Relaxed surfaces of ScCuGe (P-62m)

Miller indices refer to the conventional cell with roughly a = 6.5 Å, c = 4.0 Å. A slab's termination, or an adsorbate's site, needn't be the most stable one. Unless it was free, the lattice is the bulk crystal's, which may come from another functional.

A (11-21) slab with H added as an adsorbate (Cu9Ge9HSc9), relaxed in RPBE with the first 15 atoms held:
28
Lattice="7.7388 0 0 -0.7312 7.7041 0 0 0 21.3171" pbc="T T F"
Ge 4.15 1.57 6.098
Ge 1.17 4.28 6.098
Sc 6.29 3.374 6.449
Sc 2.764 6.581 6.449
Cu 6.21 0.402 6.987
Sc 1.524 1.675 7.045
Cu -0.187 6.22 6.987
Cu 3.428 3.768 7.251
Ge 5.184 5.699 7.448
Ge 7.008 2.032 8.754
Ge 1.361 7.168 8.754
Sc 4.345 1.139 8.939
Sc 0.724 4.434 8.939
Cu 5.56 4.04 9.377
Cu 3.496 5.917 9.377
Sc 6.421 7.055 9.637
Ge 3.157 3.449 9.915
Cu 1.366 1.539 9.984
Sc 6.465 2.151 11.48
Ge 6.996 4.833 11.492
Ge 4.164 7.495 11.469
Sc 1.527 6.566 11.57
Cu 3.337 1.676 11.695
Cu 1.437 3.615 11.885
Sc 4.28 4.843 11.994
Cu 6.458 7.115 12.327
Ge 1.084 1.193 12.574
H 2.313 4.919 12.687

A (11-21) slab with H added as an adsorbate (Cu9Ge9HSc9), relaxed in RPBE with the first 14 atoms held:
28
Lattice="7.7388 0 0 -0.7312 7.7041 0 0 0 21.3171" pbc="T T F"
Ge 1.072 1.178 6.202
Cu 6.456 7.098 6.466
Sc 4.395 4.832 6.815
Cu 3.378 1.712 6.998
Cu 1.385 3.524 6.998
Sc 6.46 2.138 7.306
Ge 7.053 4.839 7.302
Sc 1.518 6.634 7.306
Ge 4.151 7.479 7.302
Cu 1.404 1.544 8.754
Ge 3.138 3.45 8.786
Sc 6.438 7.077 9.156
Cu 5.56 4.04 9.441
Cu 3.496 5.917 9.441
Sc 0.723 4.389 9.839
Sc 4.339 1.118 9.872
Ge 6.993 2.016 9.999
Ge 1.336 7.165 10.051
Ge 5.203 5.698 11.378
Cu 3.449 3.757 11.562
Sc 1.415 1.63 11.821
Cu -0.181 6.178 11.801
Cu 6.319 0.443 11.957
Sc 2.781 6.584 12.34
Sc 6.353 3.252 12.394
Ge 4.096 1.572 12.67
Ge 1.218 4.292 12.67
H 7.356 1.406 12.943
